Relaxed structures: Si0.53125Ge0.46875/Si0.8125Ge0.1875 on Si(001)

Each layer is strained to the substrate's lattice, and an alloy is one quasirandom cell.

A superlattice of the two layers (Ge30Si66), relaxed in r2SCAN:
96
Lattice="7.682 0 0 0 7.682 0 0 0 33.273" pbc="T T T"
Ge 0.023 0.002 0.717
Ge 0.034 3.838 0.715
Si 3.807 3.85 0.699
Si 3.818 7.671 0.71
Si 1.954 3.846 2.117
Ge 5.726 3.841 2.114
Si 1.948 7.675 2.118
Ge 5.732 7.68 2.132
Si 1.959 1.922 3.465
Si 5.724 1.925 3.523
Si 1.91 5.758 3.475
Si 5.774 5.754 3.524
Ge 0.015 1.947 4.858
Si 3.825 1.922 4.889
Si 0.015 5.735 4.858
Ge 3.828 5.761 4.897
Si 3.812 0.03 6.271
Si 3.812 3.812 6.271
Si 0.03 3.868 6.269
Ge 0.03 7.651 6.27
Si 1.925 3.841 7.646
Ge 5.758 3.841 7.646
Si 1.949 0.001 7.668
Ge 5.73 0.002 7.67
Ge 1.904 1.926 9.061
Ge 5.779 1.926 9.122
Ge 1.964 5.757 9.06
Ge 5.717 5.757 9.121
Si 0.019 1.922 10.497
Ge 3.823 1.926 10.549
Ge 0.017 5.761 10.495
Si 3.82 5.756 10.548
Ge 0.034 0.031 11.921
Ge 0.03 3.811 11.923
Si 3.812 3.868 11.929
Si 3.809 7.655 11.923
Si 1.947 0.001 13.338
Ge 5.735 0 13.325
Si 1.947 3.84 13.332
Ge 5.733 3.841 13.335
Si 1.962 1.925 14.693
Si 5.723 1.915 14.731
Si 1.901 5.757 14.684
Si 5.785 5.767 14.73
Ge 0.009 1.922 16.076
Si 3.834 1.921 16.107
Si 0.015 5.762 16.081
Ge 3.829 5.763 16.09
Si 3.807 0.018 17.475
Si 3.854 3.825 17.474
Si 7.671 3.867 17.462
Si 0.035 7.66 17.461
Si 5.763 3.864 18.827
Ge 5.764 7.658 18.825
Si 1.918 0 18.863
Ge 1.92 3.841 18.864
Si 1.918 1.897 20.249
Ge 5.765 1.945 20.242
Si 5.76 5.739 20.231
Si 1.923 5.785 20.247
Si 0.024 1.92 21.623
Si 3.818 1.92 21.626
Si 3.847 5.761 21.6
Si 7.677 5.761 21.59
Si 0.002 3.849 22.96
Si 3.84 3.848 22.974
Si 3.847 7.674 22.974
Si 7.677 7.673 22.96
Si 5.77 -0.001 24.333
Si 5.77 3.841 24.333
Si 1.913 3.869 24.315
Si 1.913 7.654 24.316
Ge 1.894 1.924 25.692
Si 5.787 1.917 25.692
Si 1.894 5.758 25.691
Si 5.786 5.765 25.69
Ge 3.869 1.921 27.103
Si 7.656 1.921 27.102
Si 0.001 5.762 27.075
Ge 3.838 5.762 27.072
Si 7.656 3.849 28.449
Si 0.02 7.675 28.447
Si 3.865 3.851 28.485
Si 3.817 7.674 28.484
Ge 1.915 3.841 29.848
Si 5.765 3.871 29.844
Ge 5.765 7.65 29.841
Si 1.913 7.68 29.846
Si 1.925 1.895 31.232
Ge 5.753 1.945 31.248
Si 1.918 5.785 31.232
Si 5.762 5.738 31.258
Si 0.03 1.919 32.594
Si 3.807 1.917 32.634
Si 0.009 5.761 32.588
Si 3.83 5.763 32.605
